Relaxed structures from a DFT study of the reaction SiH3Cl(g) → SiH3* + Cl* (dissociative adsorption) at two neighbouring rebonded atoms at a step's foot (bare Si and bare Si) on otherwise H-covered Si(001)-2×1 with rebonded SB steps

They can include metastable forms and reference structures, such as a clean host or a free molecule. Learned potentials proposed many of the starting structures, and made any amorphous part.

A slab (ClH93Si205), relaxed in r2SCAN+rVV10 with the first 128 atoms held:
299
Lattice="15.3748 0 0 0 30.7495 0 0 0 25" pbc="T T F"
H 1.922 0.789 6
H 5.766 0.789 6
H 9.609 0.789 6
H 13.453 0.789 6
H 1.922 3.055 6
H 5.766 3.055 6
H 9.609 3.055 6
H 13.453 3.055 6
H 1.922 4.633 6
H 5.766 4.633 6
H 9.609 4.633 6
H 13.453 4.633 6
H 1.922 6.899 6
H 5.766 6.899 6
H 9.609 6.899 6
H 13.453 6.899 6
H 1.922 8.476 6
H 5.766 8.476 6
H 9.609 8.476 6
H 13.453 8.476 6
H 1.922 10.742 6
H 5.766 10.742 6
H 9.609 10.742 6
H 13.453 10.742 6
H 1.922 12.32 6
H 5.766 12.32 6
H 9.609 12.32 6
H 13.453 12.32 6
H 1.922 14.586 6
H 5.766 14.586 6
H 9.609 14.586 6
H 13.453 14.586 6
H 1.922 16.164 6
H 5.766 16.164 6
H 9.609 16.164 6
H 13.453 16.164 6
H 1.922 18.43 6
H 5.766 18.43 6
H 9.609 18.43 6
H 13.453 18.43 6
H 1.922 20.007 6
H 5.766 20.007 6
H 9.609 20.007 6
H 13.453 20.007 6
H 1.922 22.273 6
H 5.766 22.273 6
H 9.609 22.273 6
H 13.453 22.273 6
H 1.922 23.851 6
H 5.766 23.851 6
H 9.609 23.851 6
H 13.453 23.851 6
H 1.922 26.117 6
H 5.766 26.117 6
H 9.609 26.117 6
H 13.453 26.117 6
H 1.922 27.695 6
H 5.766 27.695 6
H 9.609 27.695 6
H 13.453 27.695 6
H 1.922 29.961 6
H 5.766 29.961 6
H 9.609 29.961 6
H 13.453 29.961 6
Si 1.922 1.922 6.968
Si 5.766 1.922 6.968
Si 9.609 1.922 6.968
Si 13.453 1.922 6.968
Si 1.922 5.766 6.968
Si 5.766 5.766 6.968
Si 9.609 5.766 6.968
Si 13.453 5.766 6.968
Si 1.922 9.609 6.968
Si 5.766 9.609 6.968
Si 9.609 9.609 6.968
Si 13.453 9.609 6.968
Si 1.922 13.453 6.968
Si 5.766 13.453 6.968
Si 9.609 13.453 6.968
Si 13.453 13.453 6.968
Si 1.922 17.297 6.968
Si 5.766 17.297 6.968
Si 9.609 17.297 6.968
Si 13.453 17.297 6.968
Si 1.922 21.14 6.968
Si 5.766 21.14 6.968
Si 9.609 21.14 6.968
Si 13.453 21.14 6.968
Si 1.922 24.984 6.968
Si 5.766 24.984 6.968
Si 9.609 24.984 6.968
Si 13.453 24.984 6.968
Si 1.922 28.828 6.968
Si 5.766 28.828 6.968
Si 9.609 28.828 6.968
Si 13.453 28.828 6.968
Si 0 1.922 8.327
Si 3.844 1.922 8.327
Si 7.687 1.922 8.327
Si 11.531 1.922 8.327
Si 0 5.766 8.327
Si 3.844 5.766 8.327
Si 7.687 5.766 8.327
Si 11.531 5.766 8.327
Si 0 9.609 8.327
Si 3.844 9.609 8.327
Si 7.687 9.609 8.327
Si 11.531 9.609 8.327
Si 0 13.453 8.327
Si 3.844 13.453 8.327
Si 7.687 13.453 8.327
Si 11.531 13.453 8.327
Si 0 17.297 8.327
Si 3.844 17.297 8.327
Si 7.687 17.297 8.327
Si 11.531 17.297 8.327
Si 0 21.14 8.327
Si 3.844 21.14 8.327
Si 7.687 21.14 8.327
Si 11.531 21.14 8.327
Si 0 24.984 8.327
Si 3.844 24.984 8.327
Si 7.687 24.984 8.327
Si 11.531 24.984 8.327
Si 0 28.828 8.327
Si 3.844 28.828 8.327
Si 7.687 28.828 8.327
Si 11.531 28.828 8.327
Si 0.003 3.843 9.629
Si 3.846 3.844 9.63
Si 7.686 3.844 9.629
Si 11.531 3.844 9.63
Si 3.875 11.527 9.619
Si 7.66 11.525 9.619
Si 11.541 11.528 9.613
Si 15.363 11.523 9.618
Si 3.863 26.911 9.615
Si 7.668 26.911 9.615
Si 11.551 26.911 9.616
Si 15.355 26.91 9.616
Si 3.873 15.38 9.669
Si 7.658 15.381 9.669
Si 11.553 15.38 9.668
Si 15.354 15.381 9.668
Si 3.877 19.218 9.71
Si 7.653 19.219 9.71
Si 11.563 19.218 9.711
Si 15.342 19.218 9.711
Si 3.868 23.056 9.668
Si 7.662 23.057 9.668
Si 11.556 23.056 9.669
Si 15.35 23.056 9.669
Si 0.006 7.716 9.79
Si 3.855 7.721 9.8
Si 7.674 7.715 9.793
Si 11.524 7.718 9.791
Si -0.001 30.719 9.794
Si 3.846 30.719 9.794
Si 7.685 30.719 9.794
Si 11.533 30.719 9.795
Si 1.924 3.844 10.945
Si 5.767 3.848 10.947
Si 9.608 3.844 10.943
Si 13.455 3.839 10.941
Si 1.931 11.495 10.869
Si 9.607 11.504 10.876
Si 1.922 26.939 10.869
Si 9.609 26.94 10.869
Si 5.77 11.563 10.976
Si 13.444 11.588 10.952
Si 1.926 15.379 10.953
Si 9.606 15.384 10.951
Si 1.922 19.217 11.006
Si 9.608 19.219 11.006
Si 1.922 23.055 10.953
Si 9.609 23.056 10.953
Si 5.765 26.857 10.958
Si 13.453 26.856 10.958
Si 5.767 15.415 11.08
Si 13.454 15.437 11.066
Si 5.765 23.008 11.072
Si 13.453 23.008 11.073
Si 1.926 7.76 11.234
Si 9.599 7.766 11.225
Si 13.452 7.759 11.225
Si 5.765 19.216 11.173
Si 13.452 19.219 11.174
Si 1.923 30.679 11.235
Si 5.766 30.66 11.246
Si 9.608 30.678 11.233
Si 13.454 30.656 11.244
Si 5.769 7.808 11.264
Si 1.935 13.391 12.162
Si 9.573 13.403 12.164
Si 1.922 25.043 12.161
Si 9.609 25.043 12.161
Si 5.788 13.458 12.348
Si 13.466 13.48 12.332
Si 1.924 17.267 12.303
Si 9.603 17.271 12.304
Si 1.922 21.167 12.303
Si 9.608 21.168 12.303
Si 5.765 24.966 12.337
Si 13.453 24.966 12.338
Si 1.924 2.01 12.428
Si 5.766 2.005 12.426
Si 9.607 2.009 12.427
Si 13.456 2 12.425
Si 1.925 5.68 12.427
Si 5.766 5.697 12.421
Si 9.606 5.684 12.422
Si 13.458 5.679 12.423
Si 1.935 9.849 12.529
Si 9.439 9.842 12.528
Si 13.477 9.851 12.543
Si 1.922 28.587 12.526
Si 9.609 28.588 12.526
Si 5.853 9.898 12.604
Si 5.766 17.268 12.552
Si 13.453 17.273 12.558
Si 5.765 21.163 12.554
Si 13.453 21.164 12.556
Si 5.765 28.558 12.559
Si 13.453 28.556 12.56
Si 11.44 10.701 13.435
Si 11.463 13.194 13.534
Si 0 2.637 13.641
Si 3.847 2.641 13.642
Si 7.686 2.64 13.642
Si 11.533 2.634 13.636
Si 0.003 5.048 13.641
Si 11.532 5.043 13.626
Si 3.85 5.052 13.64
Si 7.684 5.052 13.636
Si 0.07 13.142 13.565
Si 3.795 13.122 13.567
Si 7.751 13.064 13.601
Si 0.062 25.302 13.567
Si 3.781 25.302 13.567
Si 7.749 25.303 13.567
Si 11.468 25.303 13.567
Si 0.031 10.647 13.736
Si 3.852 10.617 13.733
Si 0.024 27.801 13.737
Si 3.82 27.801 13.736
Si 7.711 27.801 13.736
Si 11.507 27.801 13.737
Si 0.118 17.181 13.803
Si 3.731 17.177 13.802
Si 7.799 17.175 13.806
Si 11.411 17.185 13.801
Si 0.116 21.255 13.803
Si 3.729 21.255 13.803
Si 7.801 21.255 13.803
Si 11.414 21.256 13.803
Si 7.703 10.522 14.075
H 9.754 7.85 14.756
Si 8.369 15.046 14.883
Si 0.72 15.071 14.902
Si 3.141 15.059 14.896
Si 10.787 15.086 14.911
Si 0.712 23.368 14.9
Si 3.133 23.368 14.9
Si 8.398 23.369 14.9
Si 10.818 23.369 14.9
H -0.001 2.112 15.04
H 3.845 2.115 15.04
H 7.689 2.117 15.042
H 11.532 2.121 15.039
H 3.845 5.577 15.039
H 7.695 5.581 15.037
H 11.54 5.562 15.029
H 15.371 5.576 15.038
Si 0.716 19.218 14.98
Si 3.131 19.216 14.979
Si 8.396 19.216 14.978
Si 10.811 19.22 14.981
H 0.014 10.146 15.142
H 3.799 10.143 15.149
H 0.04 28.293 15.146
H 3.804 28.293 15.146
H 7.727 28.294 15.146
H 11.492 28.293 15.146
Cl 11.321 10.028 15.868
Si 10.036 8.352 16.113
H 0.231 15.066 16.314
H 3.618 15.068 16.312
H 7.909 15.075 16.306
H 11.297 15.059 16.315
H 0.228 23.369 16.314
H 3.616 23.369 16.313
H 7.914 23.37 16.313
H 11.302 23.37 16.314
H 0.222 19.218 16.39
H 3.623 19.218 16.389
H 7.906 19.221 16.389
H 11.307 19.219 16.391
H 10.867 7.407 16.887
H 8.868 8.83 16.865

A slab (ClH93Si205), relaxed in r2SCAN+rVV10 with the first 128 atoms held:
299
Lattice="15.3748 0 0 0 30.7495 0 0 0 25" pbc="T T F"
H 1.922 0.789 6
H 5.766 0.789 6
H 9.609 0.789 6
H 13.453 0.789 6
H 1.922 3.055 6
H 5.766 3.055 6
H 9.609 3.055 6
H 13.453 3.055 6
H 1.922 4.633 6
H 5.766 4.633 6
H 9.609 4.633 6
H 13.453 4.633 6
H 1.922 6.899 6
H 5.766 6.899 6
H 9.609 6.899 6
H 13.453 6.899 6
H 1.922 8.476 6
H 5.766 8.476 6
H 9.609 8.476 6
H 13.453 8.476 6
H 1.922 10.742 6
H 5.766 10.742 6
H 9.609 10.742 6
H 13.453 10.742 6
H 1.922 12.32 6
H 5.766 12.32 6
H 9.609 12.32 6
H 13.453 12.32 6
H 1.922 14.586 6
H 5.766 14.586 6
H 9.609 14.586 6
H 13.453 14.586 6
H 1.922 16.164 6
H 5.766 16.164 6
H 9.609 16.164 6
H 13.453 16.164 6
H 1.922 18.43 6
H 5.766 18.43 6
H 9.609 18.43 6
H 13.453 18.43 6
H 1.922 20.007 6
H 5.766 20.007 6
H 9.609 20.007 6
H 13.453 20.007 6
H 1.922 22.273 6
H 5.766 22.273 6
H 9.609 22.273 6
H 13.453 22.273 6
H 1.922 23.851 6
H 5.766 23.851 6
H 9.609 23.851 6
H 13.453 23.851 6
H 1.922 26.117 6
H 5.766 26.117 6
H 9.609 26.117 6
H 13.453 26.117 6
H 1.922 27.695 6
H 5.766 27.695 6
H 9.609 27.695 6
H 13.453 27.695 6
H 1.922 29.961 6
H 5.766 29.961 6
H 9.609 29.961 6
H 13.453 29.961 6
Si 1.922 1.922 6.968
Si 5.766 1.922 6.968
Si 9.609 1.922 6.968
Si 13.453 1.922 6.968
Si 1.922 5.766 6.968
Si 5.766 5.766 6.968
Si 9.609 5.766 6.968
Si 13.453 5.766 6.968
Si 1.922 9.609 6.968
Si 5.766 9.609 6.968
Si 9.609 9.609 6.968
Si 13.453 9.609 6.968
Si 1.922 13.453 6.968
Si 5.766 13.453 6.968
Si 9.609 13.453 6.968
Si 13.453 13.453 6.968
Si 1.922 17.297 6.968
Si 5.766 17.297 6.968
Si 9.609 17.297 6.968
Si 13.453 17.297 6.968
Si 1.922 21.14 6.968
Si 5.766 21.14 6.968
Si 9.609 21.14 6.968
Si 13.453 21.14 6.968
Si 1.922 24.984 6.968
Si 5.766 24.984 6.968
Si 9.609 24.984 6.968
Si 13.453 24.984 6.968
Si 1.922 28.828 6.968
Si 5.766 28.828 6.968
Si 9.609 28.828 6.968
Si 13.453 28.828 6.968
Si 0 1.922 8.327
Si 3.844 1.922 8.327
Si 7.687 1.922 8.327
Si 11.531 1.922 8.327
Si 0 5.766 8.327
Si 3.844 5.766 8.327
Si 7.687 5.766 8.327
Si 11.531 5.766 8.327
Si 0 9.609 8.327
Si 3.844 9.609 8.327
Si 7.687 9.609 8.327
Si 11.531 9.609 8.327
Si 0 13.453 8.327
Si 3.844 13.453 8.327
Si 7.687 13.453 8.327
Si 11.531 13.453 8.327
Si 0 17.297 8.327
Si 3.844 17.297 8.327
Si 7.687 17.297 8.327
Si 11.531 17.297 8.327
Si 0 21.14 8.327
Si 3.844 21.14 8.327
Si 7.687 21.14 8.327
Si 11.531 21.14 8.327
Si 0 24.984 8.327
Si 3.844 24.984 8.327
Si 7.687 24.984 8.327
Si 11.531 24.984 8.327
Si 0 28.828 8.327
Si 3.844 28.828 8.327
Si 7.687 28.828 8.327
Si 11.531 28.828 8.327
Si -0.001 3.844 9.629
Si 3.843 3.844 9.63
Si 7.689 3.844 9.63
Si 11.533 3.844 9.629
Si 3.853 11.524 9.616
Si 7.679 11.528 9.614
Si 11.557 11.525 9.62
Si 15.341 11.527 9.619
Si 3.863 26.911 9.616
Si 7.668 26.911 9.616
Si 11.551 26.911 9.615
Si 15.355 26.911 9.615
Si 3.863 15.381 9.668
Si 7.665 15.38 9.667
Si 11.56 15.381 9.668
Si 15.345 15.379 9.669
Si 3.876 19.218 9.711
Si 7.655 19.218 9.711
Si 11.565 19.219 9.71
Si 15.341 19.218 9.71
Si 3.868 23.056 9.669
Si 7.663 23.057 9.669
Si 11.556 23.057 9.668
Si 15.35 23.056 9.668
Si 3.838 7.716 9.79
Si 7.697 7.718 9.792
Si 11.543 7.715 9.794
Si 15.364 7.72 9.799
Si 3.846 30.719 9.795
Si 7.686 30.719 9.795
Si 11.533 30.719 9.794
Si 15.373 30.719 9.794
Si 1.921 3.844 10.944
Si 5.766 3.841 10.943
Si 9.611 3.845 10.944
Si 13.453 3.847 10.946
Si 1.912 11.495 10.869
Si 9.612 11.497 10.882
Si 5.771 11.589 10.946
Si 9.612 15.383 10.95
Si 1.922 26.94 10.869
Si 9.609 26.94 10.869
Si 13.447 11.561 10.977
Si 1.917 15.379 10.953
Si 1.921 19.218 11.006
Si 9.61 19.219 11.005
Si 1.922 23.056 10.953
Si 9.61 23.057 10.952
Si 5.766 26.857 10.958
Si 13.453 26.857 10.958
Si 5.763 15.438 11.064
Si 13.451 15.414 11.08
Si 5.766 23.009 11.073
Si 13.453 23.009 11.072
Si 1.919 7.758 11.233
Si 5.767 7.757 11.223
Si 9.62 7.763 11.23
Si 5.766 19.22 11.174
Si 13.453 19.216 11.174
Si 1.922 30.68 11.234
Si 5.766 30.659 11.245
Si 9.61 30.68 11.234
Si 13.453 30.66 11.245
Si 13.451 7.803 11.262
Si 1.907 13.391 12.162
Si 9.646 13.402 12.163
Si 1.922 25.043 12.161
Si 9.61 25.044 12.161
Si 5.747 13.481 12.326
Si 13.43 13.456 12.348
Si 1.919 17.268 12.303
Si 9.615 17.27 12.303
Si 1.921 21.167 12.303
Si 9.61 21.169 12.303
Si 5.766 24.967 12.338
Si 13.453 24.966 12.337
Si 1.921 2.01 12.429
Si 5.766 2.003 12.428
Si 9.611 2.012 12.428
Si 13.453 2.005 12.425
Si 1.92 5.678 12.427
Si 5.765 5.679 12.427
Si 9.616 5.683 12.425
Si 13.452 5.694 12.421
Si 1.91 9.848 12.527
Si 9.775 9.837 12.542
Si 5.739 9.852 12.535
Si 1.922 28.588 12.525
Si 9.609 28.589 12.525
Si 13.369 9.891 12.602
Si 5.763 17.274 12.557
Si 13.452 17.268 12.552
Si 5.765 21.165 12.556
Si 13.453 21.163 12.554
Si 5.766 28.558 12.559
Si 13.453 28.558 12.559
Si 7.771 10.704 13.428
Si 7.75 13.196 13.526
Si 3.845 2.638 13.641
Si 7.688 2.641 13.641
Si 11.534 2.641 13.642
Si 15.372 2.641 13.641
Si 3.842 5.049 13.64
Si 7.692 5.053 13.637
Si 11.537 5.053 13.641
Si 15.369 5.052 13.639
Si 0.048 13.119 13.568
Si 3.772 13.141 13.564
Si 11.468 13.063 13.601
Si 0.062 25.303 13.567
Si 3.781 25.303 13.567
Si 7.75 25.304 13.567
Si 11.469 25.304 13.567
Si 3.814 10.647 13.734
Si 15.368 10.614 13.731
Si 0.024 27.802 13.736
Si 3.82 27.802 13.736
Si 7.712 27.802 13.736
Si 11.508 27.802 13.736
Si 0.112 17.177 13.803
Si 3.725 17.182 13.803
Si 7.805 17.19 13.8
Si 11.418 17.178 13.806
Si 0.115 21.255 13.803
Si 3.727 21.256 13.804
Si 7.804 21.258 13.803
Si 11.417 21.257 13.803
Si 11.523 10.509 14.079
Si 10.847 15.047 14.877
Si 0.702 15.058 14.895
Si 3.124 15.071 14.901
Si 8.427 15.088 14.903
Si 0.711 23.369 14.9
Si 3.131 23.37 14.9
Si 8.4 23.371 14.9
Si 10.821 23.37 14.9
H -0.001 2.114 15.039
H 3.845 2.114 15.04
H 7.688 2.12 15.04
H 11.532 2.113 15.039
H -0.001 5.576 15.038
H 3.846 5.576 15.038
H 7.688 5.581 15.035
H 11.531 5.578 15.039
Si 0.712 19.216 14.979
Si 3.127 19.219 14.98
Si 8.406 19.223 14.981
Si 10.821 19.218 14.979
H 0.047 10.141 15.148
H 3.832 10.146 15.14
H 0.04 28.293 15.146
H 3.804 28.293 15.146
H 7.727 28.293 15.146
H 11.492 28.293 15.146
Cl 7.781 9.872 15.8
H 9.569 12.158 15.96
H 7.921 15.05 16.31
H 0.227 15.068 16.312
H 3.613 15.066 16.313
H 11.3 15.071 16.304
H 0.227 23.369 16.313
H 3.615 23.369 16.314
H 7.916 23.37 16.314
H 11.304 23.37 16.313
H 0.221 19.218 16.39
H 3.621 19.218 16.39
H 7.91 19.22 16.391
H 11.311 19.221 16.39
Si 9.101 11.123 16.898
H 10.145 10.236 17.434
H 8.241 11.691 17.956

A slab (ClH93Si205), relaxed in r2SCAN+rVV10 with the first 128 atoms held:
299
Lattice="15.3748 0 0 0 30.7495 0 0 0 25" pbc="T T F"
H 1.922 0.789 6
H 5.766 0.789 6
H 9.609 0.789 6
H 13.453 0.789 6
H 1.922 3.055 6
H 5.766 3.055 6
H 9.609 3.055 6
H 13.453 3.055 6
H 1.922 4.633 6
H 5.766 4.633 6
H 9.609 4.633 6
H 13.453 4.633 6
H 1.922 6.899 6
H 5.766 6.899 6
H 9.609 6.899 6
H 13.453 6.899 6
H 1.922 8.476 6
H 5.766 8.476 6
H 9.609 8.476 6
H 13.453 8.476 6
H 1.922 10.742 6
H 5.766 10.742 6
H 9.609 10.742 6
H 13.453 10.742 6
H 1.922 12.32 6
H 5.766 12.32 6
H 9.609 12.32 6
H 13.453 12.32 6
H 1.922 14.586 6
H 5.766 14.586 6
H 9.609 14.586 6
H 13.453 14.586 6
H 1.922 16.164 6
H 5.766 16.164 6
H 9.609 16.164 6
H 13.453 16.164 6
H 1.922 18.43 6
H 5.766 18.43 6
H 9.609 18.43 6
H 13.453 18.43 6
H 1.922 20.007 6
H 5.766 20.007 6
H 9.609 20.007 6
H 13.453 20.007 6
H 1.922 22.273 6
H 5.766 22.273 6
H 9.609 22.273 6
H 13.453 22.273 6
H 1.922 23.851 6
H 5.766 23.851 6
H 9.609 23.851 6
H 13.453 23.851 6
H 1.922 26.117 6
H 5.766 26.117 6
H 9.609 26.117 6
H 13.453 26.117 6
H 1.922 27.695 6
H 5.766 27.695 6
H 9.609 27.695 6
H 13.453 27.695 6
H 1.922 29.961 6
H 5.766 29.961 6
H 9.609 29.961 6
H 13.453 29.961 6
Si 1.922 1.922 6.968
Si 5.766 1.922 6.968
Si 9.609 1.922 6.968
Si 13.453 1.922 6.968
Si 1.922 5.766 6.968
Si 5.766 5.766 6.968
Si 9.609 5.766 6.968
Si 13.453 5.766 6.968
Si 1.922 9.609 6.968
Si 5.766 9.609 6.968
Si 9.609 9.609 6.968
Si 13.453 9.609 6.968
Si 1.922 13.453 6.968
Si 5.766 13.453 6.968
Si 9.609 13.453 6.968
Si 13.453 13.453 6.968
Si 1.922 17.297 6.968
Si 5.766 17.297 6.968
Si 9.609 17.297 6.968
Si 13.453 17.297 6.968
Si 1.922 21.14 6.968
Si 5.766 21.14 6.968
Si 9.609 21.14 6.968
Si 13.453 21.14 6.968
Si 1.922 24.984 6.968
Si 5.766 24.984 6.968
Si 9.609 24.984 6.968
Si 13.453 24.984 6.968
Si 1.922 28.828 6.968
Si 5.766 28.828 6.968
Si 9.609 28.828 6.968
Si 13.453 28.828 6.968
Si 0 1.922 8.327
Si 3.844 1.922 8.327
Si 7.687 1.922 8.327
Si 11.531 1.922 8.327
Si 0 5.766 8.327
Si 3.844 5.766 8.327
Si 7.687 5.766 8.327
Si 11.531 5.766 8.327
Si 0 9.609 8.327
Si 3.844 9.609 8.327
Si 7.687 9.609 8.327
Si 11.531 9.609 8.327
Si 0 13.453 8.327
Si 3.844 13.453 8.327
Si 7.687 13.453 8.327
Si 11.531 13.453 8.327
Si 0 17.297 8.327
Si 3.844 17.297 8.327
Si 7.687 17.297 8.327
Si 11.531 17.297 8.327
Si 0 21.14 8.327
Si 3.844 21.14 8.327
Si 7.687 21.14 8.327
Si 11.531 21.14 8.327
Si 0 24.984 8.327
Si 3.844 24.984 8.327
Si 7.687 24.984 8.327
Si 11.531 24.984 8.327
Si 0 28.828 8.327
Si 3.844 28.828 8.327
Si 7.687 28.828 8.327
Si 11.531 28.828 8.327
Si 0 3.844 9.63
Si 3.843 3.844 9.63
Si 7.687 3.843 9.63
Si 11.531 3.843 9.63
Si 3.861 11.527 9.613
Si 7.671 11.525 9.621
Si 11.549 11.524 9.621
Si 15.356 11.527 9.615
Si 3.863 26.911 9.616
Si 7.668 26.911 9.616
Si 11.551 26.911 9.616
Si 15.355 26.911 9.616
Si 3.867 15.381 9.667
Si 7.662 15.381 9.668
Si 11.558 15.381 9.668
Si 15.351 15.381 9.668
Si 3.876 19.218 9.711
Si 7.654 19.219 9.711
Si 11.564 19.219 9.711
Si 15.342 19.218 9.711
Si 3.868 23.057 9.669
Si 7.663 23.057 9.669
Si 11.556 23.057 9.669
Si 15.35 23.056 9.669
Si 0 7.717 9.793
Si 3.844 7.717 9.792
Si 7.685 7.718 9.794
Si 11.533 7.718 9.794
Si 3.846 30.719 9.794
Si 7.685 30.719 9.794
Si 11.533 30.719 9.794
Si 15.373 30.719 9.794
Si 1.922 3.843 10.944
Si 5.765 3.842 10.944
Si 9.609 3.841 10.944
Si 13.453 3.843 10.944
Si 1.922 11.498 10.868
Si 9.61 11.492 10.888
Si 1.922 26.94 10.869
Si 9.609 26.94 10.869
Si 5.765 11.58 10.955
Si 13.452 11.582 10.958
Si 1.922 15.381 10.953
Si 9.611 15.387 10.95
Si 1.922 19.218 11.006
Si 9.609 19.219 11.006
Si 1.922 23.056 10.953
Si 9.609 23.057 10.952
Si 5.766 26.857 10.958
Si 13.453 26.857 10.958
Si 5.763 15.433 11.069
Si 13.455 15.431 11.072
Si 5.765 23.009 11.073
Si 13.453 23.009 11.073
Si 1.922 7.757 11.234
Si 5.763 7.773 11.24
Si 9.609 7.752 11.234
Si 13.454 7.774 11.242
Si 5.765 19.219 11.174
Si 13.453 19.219 11.174
Si 1.922 30.679 11.234
Si 5.765 30.659 11.245
Si 9.609 30.679 11.234
Si 13.453 30.659 11.245
Si 1.922 13.393 12.161
Si 9.613 13.403 12.16
Si 1.922 25.043 12.161
Si 9.609 25.043 12.161
Si 5.758 13.475 12.331
Si 13.458 13.474 12.338
Si 1.922 17.269 12.304
Si 9.609 17.272 12.306
Si 1.922 21.168 12.304
Si 9.609 21.169 12.304
Si 5.766 24.967 12.338
Si 13.453 24.967 12.338
Si 1.922 2.009 12.428
Si 5.765 2.003 12.426
Si 9.609 2.008 12.429
Si 13.453 2.002 12.426
Si 1.922 5.677 12.428
Si 5.765 5.683 12.426
Si 9.609 5.674 12.428
Si 13.453 5.683 12.426
Si 1.922 9.849 12.524
Si 9.61 9.826 12.547
Si 5.758 9.869 12.549
Si 1.922 28.588 12.525
Si 9.609 28.588 12.525
Si 13.458 9.871 12.554
Si 5.766 17.274 12.556
Si 13.452 17.273 12.558
Si 5.766 21.165 12.556
Si 13.453 21.165 12.556
Si 5.765 28.557 12.559
Si 13.453 28.557 12.559
Si 7.745 13.154 13.55
Si -0.001 2.638 13.642
Si 3.845 2.638 13.641
Si 7.686 2.637 13.641
Si 11.533 2.637 13.642
Si -0.001 5.048 13.642
Si 3.845 5.048 13.641
Si 7.685 5.048 13.642
Si 11.533 5.048 13.642
Si 0.064 13.132 13.569
Si 3.781 13.133 13.568
Si 11.472 13.151 13.565
Si 0.062 25.303 13.567
Si 3.781 25.303 13.567
Si 7.75 25.304 13.567
Si 11.469 25.304 13.567
Si 0.025 10.633 13.734
Si 3.821 10.634 13.734
Si 7.699 10.656 13.683
Si 11.517 10.653 13.699
Si 0.024 27.802 13.736
Si 3.82 27.802 13.736
Si 7.711 27.802 13.736
Si 11.507 27.802 13.736
Si 0.116 17.181 13.805
Si 3.729 17.181 13.804
Si 7.802 17.183 13.805
Si 11.415 17.182 13.807
Si 0.115 21.256 13.804
Si 3.728 21.256 13.803
Si 7.803 21.258 13.803
Si 11.415 21.258 13.804
Si 0.712 15.067 14.902
Si 3.133 15.067 14.901
Si 8.396 15.07 14.901
Si 10.816 15.073 14.909
Si 0.712 23.37 14.9
Si 3.132 23.37 14.9
Si 8.399 23.371 14.9
Si 10.819 23.371 14.901
H 0 2.111 15.039
H 3.844 2.112 15.039
H 7.686 2.112 15.039
H 11.532 2.111 15.039
H -0.001 5.575 15.039
H 3.845 5.575 15.039
H 7.686 5.575 15.039
H 11.532 5.574 15.039
Si 0.715 19.219 14.981
Si 3.129 19.219 14.981
Si 8.401 19.221 14.98
Si 10.816 19.221 14.981
H 0.041 10.141 15.143
H 3.81 10.143 15.144
H 0.04 28.293 15.146
H 3.804 28.293 15.146
H 7.727 28.294 15.146
H 11.492 28.293 15.146
H 0.229 15.067 16.315
H 3.619 15.067 16.314
H 7.898 15.062 16.311
H 11.301 15.071 16.321
H 0.227 23.369 16.314
H 3.616 23.369 16.314
H 7.914 23.37 16.314
H 11.304 23.37 16.314
H 0.222 19.219 16.391
H 3.623 19.219 16.391
H 7.907 19.221 16.39
H 11.309 19.222 16.392
H 6.576 12.433 16.509
Cl 9.421 11.953 16.806
H 7.169 10.183 17.221
Si 7.464 11.623 17.371
H 7.335 12.041 18.783
